Relaxed structures from a DFT study of an O vacancy near the interface of amorphous SiO2 on amorphous InGaZnO4

They can include metastable forms and reference structures, such as a clean host or a free molecule. Learned potentials proposed many of the starting structures, and made any amorphous part.

A periodic cell (Ga20In20O150Si35Zn20), relaxed in r2SCAN:
245
Lattice="11 0 0 0 11 0 0 0 26.3236" pbc="T T T"
O 6.87 4.556 0.002
Si 9.312 10.088 0.11
O 4.746 10.305 0.08
O 7.619 9.981 0.185
O 9.761 0.562 0.429
O 6.716 1.903 0.424
O 1.547 7.492 0.533
Zn 8.837 2.155 0.624
O 4.636 3.768 0.587
Zn 0.46 5.795 0.58
Ga 6.275 0.167 0.749
O 2.159 2.526 0.738
O 2.098 10.446 0.84
In 5.402 5.81 0.949
O 9.559 6.043 0.996
O 6.654 7.472 1.157
O 9.998 9.055 1.186
In 8.642 7.574 1.924
Ga 0.914 8.741 1.919
Zn 3.001 3.894 1.999
In 1.911 1.032 2.215
O 9.035 3.278 2.167
O 1.073 4.764 2.198
O 6.054 10.798 2.512
O 4.296 5.43 2.698
Zn 4.621 9.398 2.72
O 2.704 8.478 2.848
Ga 10.68 3.653 2.85
O 10.942 7.513 3.108
O 5.978 2.868 3.164
O 0.72 10.257 3.181
O 0.433 2.044 3.295
O 3.139 2.529 3.446
O 3.521 10.946 3.362
Zn 7.847 2.563 3.477
O 8.141 8.554 3.679
Ga 5.559 4.535 3.805
Zn 3.663 7.014 3.766
Zn 7.448 10.324 3.845
O 7.011 5.668 3.922
Zn 0.806 5.944 3.899
In 5.048 1.229 4.053
O 8.543 0.894 4.194
Ga 2.253 9.864 4.168
O 5.123 8.253 4.282
O 10.328 4.606 4.457
In 10.627 0.644 4.631
In 9.945 8.225 4.812
Zn 6.834 7.441 4.883
O 2.402 6.189 4.965
Ga 2.538 2.208 5.18
O 6.233 10.913 5.302
O 1.705 0.561 5.432
In 8.378 4.967 5.411
O 4.768 4.594 5.457
O 7.296 3.176 5.553
O 2.613 9.056 5.735
O 10.136 9.981 5.792
O 8.603 6.975 5.885
O 4.212 1.837 5.956
Zn 5.069 9.369 5.975
O 1.804 3.615 6.119
O 0.204 7.125 6.141
Zn 10.865 3.724 6.236
In 7.946 1.246 6.33
O 10.128 1.924 6.253
Ga 3.127 4.962 6.282
Ga 1.938 7.545 6.53
Ga 5.612 3.522 6.775
O 6.212 7.975 6.937
O 9.493 4.799 7.292
In 2.067 10.535 7.308
O 3.135 6.44 7.43
Ga 9.986 6.68 7.501
O 6.17 1.877 7.591
O 4.252 10.149 7.578
O 6.59 4.908 7.678
Zn 9.926 9.969 7.724
Ga 4.582 0.96 7.757
O 3.935 3.952 7.804
O 7.932 10.666 7.835
Ga 7.46 8.822 7.996
Zn 5.377 6.506 8.106
O 1.638 8.647 8.225
Zn 10.508 1.774 8.256
O 9.206 8.207 8.274
O 0.342 0.043 8.421
O 2.83 1.29 8.408
O 8.609 2.219 8.373
Ga 2.544 3.101 8.635
Ga 7.964 3.985 8.612
O 0.7 3.301 8.833
O 0.354 6.211 8.774
Ga 7.096 1.209 9.273
In 2.281 6.985 9.424
O 4.434 7.525 9.505
Ga 10.772 4.718 9.641
O 5.205 0.603 9.66
O 6.859 8.875 9.741
In 4.817 9.525 9.796
O 6.834 3.072 9.923
O 8.928 4.934 9.903
Zn 0.955 9.611 9.965
O 3.349 3.086 10.396
Zn 5.181 3.825 10.54
O 6.122 5.666 10.715
O 2.901 10.066 10.73
O 3.219 5.702 10.761
O 10.339 10.252 10.801
O 7.789 0.542 10.871
In 3.154 1.08 10.91
In 8.421 9.459 10.982
O 1.366 8.023 11.143
O 0.457 4.95 11.345
Ga 7.896 5.723 11.283
O 9.788 2.473 11.373
Ga 4.702 6.654 11.351
Zn 2.287 4.25 11.58
Ga 10.578 0.841 11.738
O 8.878 7.228 11.704
In 7.77 2.487 11.807
O 1.283 1.55 11.879
O 4.762 8.43 12.057
O 5.673 2.542 12.261
In 0.185 6.862 12.394
Zn 10.444 3.83 12.606
O 7.746 4.481 12.653
In 2.695 8.895 12.74
O 7.592 9.403 12.916
O 3.587 1.127 13.012
O 4.557 5.618 13.141
O 9.934 0.027 13.343
O 5.916 0.126 13.529
Si 5.095 1.532 13.468
O 2.394 4.13 13.51
O 2.19 6.834 13.451
Ga 5.758 9.15 13.53
Zn 8.514 7.808 13.618
Zn 7.909 0.141 13.729
O 10.232 5.491 13.679
O 10.405 8.371 13.671
O 1.374 10.155 13.758
In 1.855 1.983 13.938
In 6.04 4.207 13.939
Si 3.099 5.565 13.942
O 8.195 2.025 14.028
O 10.823 2.654 14.11
Si 10.829 9.873 14.109
O 6.603 7.692 14.447
O 4.084 9.204 14.505
O 5.17 2.501 14.731
Si 9.45 2.506 14.968
Si 9.752 5.414 15.217
O 8.649 6.617 15.442
O 9.066 3.986 15.528
O 3.393 5.62 15.533
O 6.37 5.252 15.612
Si 6.991 6.696 15.677
O 10.335 10.012 15.666
O 2.129 1.973 15.916
Si 4.061 9.672 16.075
O 9.726 1.525 16.218
O 0.029 5.631 16.162
O 5.383 10.591 16.243
O 2.741 10.48 16.51
O 7.889 10.745 16.482
Si 9.497 10.982 16.645
Si 2.467 0.981 17.109
O 4.393 3.716 17.075
Si 3.578 5.089 17.05
O 6.662 7.37 17.103
O 4.244 8.444 17.096
Si 6.498 0.168 17.241
O 6.308 1.767 17.406
O 2.084 4.909 17.679
Si 0.57 5.474 17.663
Si 4.953 2.5 17.95
Si 5.253 7.477 17.905
O 3.779 1.389 17.994
O 4.436 6.094 17.999
O 1.253 0.942 18.179
O 9.937 10.727 18.169
O 0.547 6.971 18.293
O 10.574 4.517 18.515
O 6.425 10.508 18.721
Si 10.925 0.689 19.03
O 10.067 2.037 19.299
O 5.333 3.056 19.433
O 5.707 8.06 19.357
O 2.578 8.088 19.613
Si 1.131 7.363 19.733
Si 10.33 3.545 19.783
Si 5.836 9.594 19.911
O 4.31 9.953 20.342
O 0.307 0.011 20.437
O 3.109 4.001 20.445
O 0.14 8.381 20.507
O 1.315 6.011 20.587
O 0.645 3.492 20.711
Si 4.69 3.83 20.68
O 9.096 4.081 20.711
O 5.263 5.338 20.876
Si 3.31 8.804 20.877
Si 1.762 4.56 21.11
Si 0.594 9.71 21.332
O 6.698 9.775 21.259
O 2.158 9.546 21.735
O 4.039 7.639 21.753
O 4.941 2.997 22.042
Si 5.012 6.39 22.079
Si 8.808 3.948 22.298
O 6.476 6.951 22.427
O 7.52 3.021 22.559
O 1.92 4.711 22.705
O 10.796 9.835 22.71
Si 6.724 10.354 22.792
O 6.045 0.82 22.891
O 8.892 8.032 22.855
Si 6.086 2.419 23.018
O 10.145 3.405 23.022
O 8.533 5.399 23.031
O 8.303 10.596 23.114
Si 7.847 6.872 23.235
O 4.375 5.555 23.345
Si 9.415 9.473 23.419
O 6.06 9.348 23.847
Si 2.922 5.059 23.909
O 5.754 2.878 24.54
Si 10.563 3.431 24.593
O 2.364 6.348 24.739
O 0.736 2.349 24.834
O 2.969 3.697 24.801
O 7.572 6.918 24.843
O 9.69 9.421 25.002
O 2.986 0.925 25.147
O 2.825 9.092 25.099
O 10.902 4.925 25.178
O 9.129 3.167 25.345
Si 2.244 2.374 25.446
In 8.701 5.263 25.653
Si 2.75 7.579 25.726
In 6.185 8.455 25.655
Si 3.147 10.48 25.921
Si 5.936 3.218 26.11
O 4.303 7.287 26.206

A periodic cell (Ga40In40O299Si70Zn40, charge +2), relaxed in HSE06:
489
Lattice="11 11 0 -11 11 0 0 0 26.3236" pbc="T T T"
Si 9.312 10.098 0.036
O -6.249 10.313 0.035
O 4.754 10.305 0.012
O -4.108 15.551 0.049
O 7.621 9.966 0.143
Si -1.701 10.053 0.105
O -3.39 9.961 0.206
O -1.231 11.522 0.391
O 9.75 11.561 0.388
O -4.272 12.895 0.449
O 6.718 12.901 0.433
O 1.545 7.495 0.533
Zn -2.13 13.127 0.538
Zn 0.453 16.83 0.547
O 1.577 18.501 0.504
Zn 0.433 5.803 0.576
Zn 8.832 13.151 0.612
O 4.638 14.74 0.573
O -6.344 14.767 0.581
O 2.166 2.498 0.735
Ga -4.739 11.157 0.731
Ga 6.278 11.154 0.691
O 2.169 13.509 0.71
O -8.877 10.434 0.822
O 2.13 10.447 0.817
In -5.613 5.778 0.874
In 5.402 5.812 0.93
O -1.477 6.032 1.001
O -1.448 17.068 0.978
O -4.349 7.42 1.113
O 6.655 7.472 1.097
O -0.98 20.057 1.09
O -1.017 9.035 1.194
In -2.363 18.637 1.824
In -2.397 7.574 1.892
Ga 0.907 8.729 1.912
Ga 0.949 19.771 1.868
Zn 3.015 3.874 1.968
Zn 3.004 14.89 1.964
O -1.917 14.255 2.096
O -1.936 3.242 2.18
O 1.065 4.754 2.196
In -9.092 12.014 2.205
In 1.904 12.024 2.17
O 1.074 15.763 2.156
O -4.981 10.798 2.494
O 6.035 10.817 2.459
O 4.305 5.433 2.681
Zn -6.408 9.416 2.743
Zn 4.595 9.428 2.673
O 4.333 16.443 2.665
O -8.286 8.49 2.844
O 2.697 8.493 2.839
Ga -0.295 14.645 2.809
Ga -0.305 3.641 2.862
O -0.031 7.507 3.114
O -10.263 10.287 3.125
O 0.718 10.264 3.144
O -0.019 18.537 3.054
O -5.028 13.86 3.197
O 6.001 13.9 3.205
O 0.471 2.053 3.348
O 3.496 10.974 3.337
O 0.452 13.04 3.27
Zn -3.165 13.535 3.32
O -7.509 10.95 3.398
O -7.848 13.523 3.418
O 3.122 13.56 3.438
Zn 7.861 13.559 3.48
O 8.165 8.6 3.598
Zn 3.662 7.022 3.731
O -2.855 8.554 3.655
Zn 3.672 18.023 3.746
Zn -3.574 10.326 3.811
Zn 7.428 10.363 3.802
Ga -5.454 15.534 3.8
Ga 5.559 15.572 3.801
Zn 0.822 16.955 3.834
Zn 0.826 5.928 3.878
O -3.997 16.652 3.865
O -3.986 5.683 3.962
In 5.021 12.259 3.984
Ga 2.24 9.877 4.139
O -2.47 11.916 4.139
In -5.985 12.231 4.051
O 5.122 8.273 4.217
Ga -8.786 9.854 4.172
O 8.556 11.899 4.231
O -5.879 8.267 4.307
O -0.635 15.569 4.44
O -0.676 4.604 4.466
In -0.388 11.654 4.576
In -0.372 0.657 4.652
In -1.051 19.206 4.731
Zn 6.846 7.455 4.755
In -1.049 8.21 4.776
Zn -4.162 7.464 4.883
O 2.413 17.159 4.918
O 2.405 6.226 4.976
Ga -8.505 13.218 5.128
O 6.193 10.973 5.234
Ga 2.52 13.208 5.153
O -4.773 10.942 5.274
In -2.589 15.978 5.301
In -2.584 5.017 5.397
O -9.31 11.579 5.448
O 1.677 11.574 5.404
O -6.245 15.632 5.455
O 4.766 15.611 5.469
O -3.725 14.247 5.586
O 7.329 14.236 5.604
O -8.423 9.046 5.737
O 2.601 9.088 5.72
O -0.851 9.98 5.71
O -0.593 20.897 5.706
O -2.413 17.982 5.778
O -2.374 7.011 5.892
Zn 5.092 9.424 5.891
O -6.844 12.856 5.932
O 4.201 12.864 5.882
O 1.763 3.647 6.024
Zn -5.942 9.39 5.985
O 0.173 18.074 6.084
Zn -0.157 3.703 6.249
O 0.218 7.179 6.168
In -3.08 12.306 6.228
O -0.884 12.912 6.218
Zn -0.138 14.714 6.247
O -0.908 1.911 6.315
Ga 3.093 4.944 6.261
In 7.928 12.282 6.341
O 1.87 14.577 6.267
Ga 3.136 16.013 6.257
Ga 1.969 7.555 6.505
Ga 1.863 18.563 6.537
O 6.217 8.025 6.831
Ga -5.397 14.566 6.764
Ga 5.7 14.624 6.754
O -4.753 8.033 6.973
O -1.566 15.826 7.241
O -1.497 4.855 7.313
In -8.979 10.549 7.298
In 2.015 10.533 7.267
O 3.17 6.445 7.425
Ga -0.977 6.725 7.517
O 4.273 10.216 7.516
O 8.089 10.581 7.546
O -4.884 12.881 7.524
O 2.941 17.384 7.45
Ga -1.034 17.675 7.45
Zn -1.079 9.981 7.609
O -6.794 10.206 7.556
Ga 4.508 12.049 7.606
O 6.137 12.927 7.563
Zn -1.016 20.913 7.59
O -4.355 4.997 7.684
O -3.066 10.731 7.732
Ga -6.504 12.023 7.705
O -4.487 15.947 7.71
O 3.865 3.936 7.766
Zn 5.296 6.567 7.826
Ga 7.486 8.847 7.875
O 4.026 14.927 7.909
Ga -3.507 8.919 7.969
O 1.704 8.651 8.224
O 2.745 12.301 8.216
Zn -0.565 12.73 8.24
O -1.811 19.174 8.219
O 1.591 19.673 8.223
Zn -0.573 1.759 8.324
O -1.778 8.253 8.289
O -2.439 13.251 8.312
Zn -5.269 6.688 8.404
O -10.695 11.035 8.431
O 0.294 11.002 8.435
Ga 2.404 14.083 8.425
O -8.208 12.313 8.473
O 8.518 13.303 8.456
Ga -3.055 15.024 8.521
Ga -2.974 4.102 8.591
Ga 2.544 3.118 8.709
O 0.578 14.312 8.735
O 0.402 6.238 8.805
O 0.324 17.242 8.76
O 0.697 3.312 8.863
Ga -3.955 12.183 9.093
Ga 6.821 12.581 9.348
In 2.327 7.018 9.434
O 4.559 7.624 9.362
In 2.268 17.996 9.402
O -6.661 7.65 9.49
O 6.847 9.102 9.61
In 4.771 9.678 9.596
O -5.833 11.66 9.636
O 5.059 11.775 9.617
Ga -0.236 15.748 9.595
Ga -0.151 4.747 9.691
O -4.145 8.953 9.696
In -6.215 9.616 9.758
O -4.197 14.086 9.845
Zn 4.819 15.141 9.818
O 6.632 14.373 9.934
O -2.074 15.86 9.874
O -1.999 4.92 9.96
Zn 0.953 9.62 9.958
Zn 0.91 20.638 9.974
O 3.093 14.062 10.258
O -4.732 6.109 10.435
O -7.613 14.179 10.467
O 2.874 10.122 10.598
O -3.201 11.467 10.633
O 3.437 16.591 10.595
Zn -5.731 14.826 10.725
In 8.333 9.873 10.796
O -8.116 10.14 10.789
O 7.646 11.834 10.807
O 3.413 5.913 10.862
In -2.524 9.46 10.938
O 10.325 10.389 10.857
In 3.134 12.12 10.871
O -0.556 10.21 11.024
In -7.823 12.147 10.955
Ga 4.926 6.934 11.068
O -4.807 16.637 11.12
O 1.361 18.995 11.121
Ga -3.072 5.871 11.2
O 1.433 8.016 11.167
Ga -6.241 6.747 11.294
O 0.429 15.963 11.322
O -1.142 2.511 11.447
O 0.602 5.003 11.377
Ga -2.975 16.592 11.364
O -1.073 13.229 11.505
In -3.112 13.333 11.489
Zn 2.268 15.303 11.511
Zn 2.481 4.475 11.677
O -2.02 7.311 11.654
In 7.84 13.734 11.774
O -2.041 18.072 11.792
Ga -0.328 0.905 11.886
O 1.367 1.604 12.015
O -6.234 8.487 12.045
O 4.795 8.566 11.988
Ga -0.185 11.722 12.021
O 1.43 12.594 12.216
O -5.058 13.565 12.343
In 0.231 6.912 12.443
In 0.105 17.904 12.4
O 5.881 13.547 12.471
Zn -0.703 14.829 12.487
O -2.78 15.149 12.524
Zn -0.393 3.851 12.626
O -3.369 4.687 12.575
In -8.29 8.906 12.71
In 2.739 8.887 12.726
O 7.582 9.575 12.696
O 3.806 11.873 12.837
O -3.364 9.444 12.875
O -7.278 12.33 13.039
O 4.556 16.736 13.077
Ga 5.767 9.363 13.447
O 10.001 11.049 13.441
O 2.185 17.891 13.433
Ga -5.21 9.181 13.499
O -4.997 11.158 13.547
Si 5.151 12.497 13.478
Si -5.753 12.598 13.501
O 2.427 15.237 13.454
Zn -2.605 18.917 13.477
O 2.738 4.276 13.578
O 2.225 6.883 13.552
Zn -2.483 7.815 13.575
O -0.975 11.063 13.624
O -0.689 5.487 13.699
O -0.613 8.346 13.739
Zn 8.024 11.218 13.747
O -0.711 19.363 13.722
O -9.633 10.024 13.771
O 1.388 10.021 13.799
Zn -3.02 11.095 13.841
In 5.914 15.244 13.821
O -0.713 16.488 13.754
O 6.056 11.215 13.869
Si 3.123 16.662 13.919
In 2.014 2.182 13.997
O 8.317 13.12 13.968
In 2.389 13.158 14.048
O 4.706 6.139 14.133
O -0.052 2.715 14.169
Si -0.165 20.822 14.169
Si 3.11 5.727 14.28
Si -0.119 9.789 14.264
O -2.694 12.974 14.302
In -4.027 14.713 14.262
O -4.378 7.689 14.371
O 6.628 8 14.388
O -6.853 9.269 14.491
O 4.1 9.283 14.451
O -0.143 14.089 14.454
O 4.616 13.556 14.576
O -5.57 13.508 14.807
O -3.796 16.6 14.758
Si -1.463 2.533 14.97
Si 6.018 6.623 15.014
Si -0.587 15.649 15.077
Si -1.223 5.42 15.225
Si -1.452 13.398 15.242
O -2.356 6.594 15.367
O -1.88 3.989 15.548
O -4.637 5.228 15.487
O 3.43 16.622 15.508
Si -4.001 6.667 15.586
O -0.627 20.977 15.726
O -0.623 9.84 15.827
O -1.898 14.907 15.774
O 2.921 5.6 15.865
O -8.749 13.023 15.949
Si 3.98 9.688 16.035
O 1.96 13.095 15.993
Si -6.869 9.715 16.063
O 0.324 16.365 16.139
O -1.239 1.504 16.187
O -0.02 5.663 16.25
O -5.549 10.639 16.255
O 2.75 10.664 16.345
O 5.389 10.377 16.404
O -1.025 12.368 16.358
O -8.194 10.509 16.501
O 7.911 10.746 16.458
O 5.806 6.82 16.596
O -3.048 10.814 16.562
Si 9.517 10.976 16.655
Si -1.43 10.845 16.79
O -4.285 7.348 17.013
O 3.831 8.416 17.006
O 4.523 14.738 17.024
Si 3.692 16.1 17.03
O -6.675 8.475 17.063
Si -8.497 11.988 17.125
Si 2.419 12.058 17.119
O -6.654 14.802 17.212
Si 3.271 5.001 17.317
Si 6.525 11.112 17.252
Si -4.473 11.231 17.284
O 6.26 12.708 17.312
O -4.694 12.835 17.429
Si 0.723 16.352 17.701
Si 0.391 5.421 17.781
Si 4.833 7.396 17.76
O 2.256 15.869 17.757
O 1.811 4.637 17.925
Si -5.658 7.505 17.855
Si 4.973 13.498 17.927
O -7.208 12.396 18.035
O 3.733 12.469 17.978
Si -6.062 13.527 18.016
O 4.539 17.121 17.951
O -9.753 11.934 18.131
O 9.93 10.736 18.183
O 1.26 11.85 18.22
O 0.59 17.877 18.224
O 3.953 6.136 18.255
O -1.038 10.609 18.319
O 0.496 6.912 18.4
O -0.3 15.395 18.499
O -0.721 4.556 18.568
O -4.564 10.58 18.754
O 6.548 10.555 18.766
Si -0.055 0.682 19.027
O 5.687 8.087 18.968
Si -0.039 11.618 19.124
O -0.912 2.017 19.313
O -5.175 8.089 19.29
O -0.902 12.968 19.337
O 5.362 14.026 19.409
O -5.675 14.019 19.504
O 2.527 8.159 19.6
O 2.6 19.016 19.561
Si 1.147 18.31 19.672
Si -0.788 3.533 19.816
Si 1.137 7.357 19.797
Si 5.848 9.516 19.778
Si -0.609 14.477 19.798
Si -5.135 9.602 19.903
O 4.333 9.911 20.21
O -6.681 9.886 20.299
O -10.627 10.981 20.404
O 0.157 19.35 20.407
O 3.071 3.884 20.539
O 0.362 10.994 20.539
O 3.154 14.997 20.457
O 1.303 16.955 20.528
O 0.164 8.36 20.608
O 0.554 3.591 20.692
O 1.45 6.043 20.66
O 0.704 14.427 20.723
Si -6.341 14.78 20.748
Si 4.729 14.784 20.675
O -1.851 15.052 20.678
O -2.035 3.96 20.763
Si -7.671 8.73 20.827
Si 3.33 8.82 20.841
O 5.208 5.297 20.871
O 5.336 16.274 20.88
Si 1.74 4.545 21.148
Si 1.792 15.534 21.1
O 6.651 9.567 21.177
O -4.297 9.787 21.255
Si 0.618 20.654 21.271
Si 0.654 9.683 21.42
O -6.931 7.567 21.685
O 4.1 7.649 21.659
O -8.828 9.454 21.687
O 2.233 9.552 21.77
O 4.959 13.926 22.018
Si -5.952 6.34 22.059
Si 4.993 6.368 22.058
O -6.04 13.967 22.103
Si -2.164 14.928 22.262
Si -2.244 3.871 22.358
O -4.509 6.936 22.421
O 6.47 6.868 22.417
O -3.448 13.998 22.517
O -0.196 20.763 22.635
O 1.856 4.66 22.749
Si 6.716 10.245 22.672
O 7.505 13.924 22.678
O 1.926 15.731 22.686
O -2.07 7.975 22.838
O -0.133 9.778 22.804
Si -4.228 10.34 22.791
O 6.021 11.708 22.765
O -2.109 18.981 22.816
O 8.296 10.532 22.936
O -4.887 11.808 22.935
O -0.87 3.372 23.038
Si 6.056 13.294 23.01
Si -4.861 13.404 23.039
O -0.827 14.395 22.989
O -2.446 16.371 22.982
O -2.504 5.341 23.05
O -2.638 10.545 23.073
Si -3.138 6.839 23.224
Si -3.148 17.823 23.202
O 4.307 5.57 23.313
Si 9.407 9.44 23.326
O 4.39 16.523 23.323
Si -1.556 9.41 23.424
O -4.887 9.334 23.841
O 6.099 9.28 23.789
Si 2.882 5.048 23.917
Si 2.931 16.055 23.888
O 5.67 13.688 24.54
Si -0.438 3.438 24.599
O -5.167 13.888 24.555
Si -0.432 14.446 24.559
O 2.383 17.347 24.712
O 0.735 2.36 24.846
O 2.975 3.695 24.817
O 2.341 6.337 24.752
O -3.407 6.913 24.828
O 0.729 13.359 24.826
O 2.961 14.695 24.78
O -3.415 17.872 24.809
O -1.344 20.464 24.912
O -1.357 9.345 25.015
O -8.165 9.094 25.066
O 2.816 9.079 25.081
O -8.024 11.921 25.126
O 2.966 11.915 25.105
O -0.115 4.936 25.173
O -0.112 15.934 25.157
O -1.873 14.181 25.296
Si 2.244 2.367 25.441
O -1.863 3.183 25.363
Si 2.24 13.366 25.416
In -2.312 5.258 25.648
In -4.796 8.435 25.632
In 6.191 8.429 25.6
Si 2.742 7.574 25.72
In -2.296 16.255 25.655
Si 2.767 18.583 25.688
Si -7.845 10.478 25.89
Si 3.148 10.476 25.879
Si -5.033 14.218 26.128
Si 5.912 14.169 26.065
O -4.183 4.534 26.186
O -6.682 7.282 26.163
O 4.296 7.278 26.191
